Relaxed structures: In0.6875Ga0.3125As/In0.375Al0.125Ga0.5As0.8125Sb0.1875 on GaSb(001)

Each layer is strained to the substrate's lattice, and an alloy is one quasirandom cell.

Bulk In0.375Al0.125Ga0.5As0.8125Sb0.1875, strained in its (001) plane (2 Al, 13 As, 8 Ga, 6 In and 3 Sb atoms), relaxed in r2SCAN+rVV10:
32
Lattice="8.6394 0 0 0 8.6394 0 0 0 11.3826" pbc="T T T"
In 0.038 8.633 0.584
In 8.617 4.333 0.691
In 4.274 8.535 0.665
Ga 4.332 4.406 0.753
As 2.252 4.345 2.052
As 6.375 4.344 2.224
As 2.135 8.63 2.165
Sb 6.495 8.63 2.334
In 2.196 2.22 3.585
In 2.179 6.432 3.614
Al 6.438 2.304 3.697
Ga 6.45 6.359 3.706
As 8.57 2.307 4.997
As 8.565 6.337 5
As 4.379 2.19 5.113
As 4.381 6.453 5.118
In 0.057 8.626 6.338
Ga 4.269 0 6.409
Ga 8.633 4.338 6.432
Ga 4.326 4.321 6.469
As 2.143 4.323 7.753
As 6.5 4.33 7.792
As 2.242 8.617 7.852
Sb 6.408 8.63 7.911
Al 2.099 2.199 9.095
Ga 6.557 2.293 9.201
Ga 2.185 6.408 9.168
Ga 6.461 6.345 9.254
As 0.03 2.199 10.488
As 0.017 6.444 10.482
Sb 4.317 2.282 10.594
As 4.311 6.336 10.582

A superlattice of the two layers (3 Al, 44 As, 16 Ga, 29 In and 4 Sb atoms), relaxed in r2SCAN:
96
Lattice="8.6394 0 0 0 8.6394 0 0 0 34.43" pbc="T T T"
Ga 4.373 0.01 0.684
In 8.597 0.027 0.69
In 4.334 4.317 0.695
In 8.627 4.303 0.715
As 2.278 0.013 2.057
As 6.369 0.027 2.148
As 2.167 4.315 2.159
As 6.474 4.302 2.192
In 2.208 2.149 3.641
In 2.206 6.498 3.615
In 6.441 6.484 3.623
In 6.435 2.165 3.697
As 0.016 2.153 5.111
As 8.636 6.496 5.053
As 4.305 2.265 5.243
As 4.331 6.385 5.179
In 8.621 4.349 6.582
Ga 4.328 4.352 6.608
In 4.335 8.62 6.591
In 8.618 8.62 6.58
As 6.372 4.325 8.05
As 2.259 4.425 7.98
As 2.155 8.544 8.029
As 6.478 0.003 8.099
In 2.19 2.166 9.379
Ga 6.439 2.154 9.385
Ga 2.193 6.486 9.368
Ga 6.446 6.49 9.373
As 0 6.47 10.618
As 8.534 2.169 10.698
As 4.32 6.577 10.724
As 4.415 2.065 10.809
In 4.347 4.345 12.16
In 8.61 4.344 12.157
Ga 4.334 8.618 12.166
In 8.626 8.616 12.165
As 2.159 4.315 13.6
As 2.271 8.636 13.572
As 6.368 8.615 13.584
As 6.479 4.338 13.668
In 6.438 2.14 15.098
In 2.204 2.169 15.104
In 2.199 6.463 15.102
In 6.443 6.495 15.142
As 8.634 2.146 16.545
As 0.006 6.486 16.566
As 4.329 2.252 16.666
As 4.317 6.375 16.68
In 0.039 0.001 18.051
Ga 4.351 4.311 18.068
In 8.583 4.31 18.061
In 4.273 8.633 18.061
As 2.258 4.308 19.365
As 2.154 0.004 19.572
As 6.357 4.308 19.587
Sb 6.476 8.638 19.74
In 2.205 6.4 20.936
In 2.194 2.233 20.96
Al 6.436 2.303 21.082
Ga 6.427 6.337 21.051
As 8.57 6.325 22.305
As 8.569 2.303 22.356
As 4.377 2.191 22.476
As 4.378 6.44 22.469
In 0.055 8.608 23.663
Ga 4.266 8.633 23.75
Ga 4.325 4.318 23.812
Ga 8.633 4.342 23.755
As 2.139 4.323 25.064
As 6.503 4.332 25.104
As 2.238 8.612 25.176
Sb 6.41 8.625 25.242
Al 2.098 2.207 26.395
Ga 6.561 2.305 26.511
Ga 2.185 6.396 26.47
Ga 6.463 6.331 26.566
As 0.038 2.221 27.78
As 0.024 6.424 27.773
Sb 4.312 2.306 27.888
As 4.306 6.316 27.872
In 0.038 8.633 29.199
In 4.274 8.533 29.279
In 8.637 4.337 29.393
Ga 4.319 4.415 29.458
As 2.253 4.355 30.797
As 2.135 8.624 30.751
As 6.383 4.354 30.905
Sb 6.497 8.632 30.911
In 2.201 2.15 32.229
Al 6.444 2.265 32.304
Ga 6.464 6.41 32.333
In 2.166 6.509 32.291
As 8.556 2.19 33.593
As 4.408 2.076 33.707
As 8.544 6.461 33.67
As 4.408 6.573 33.729
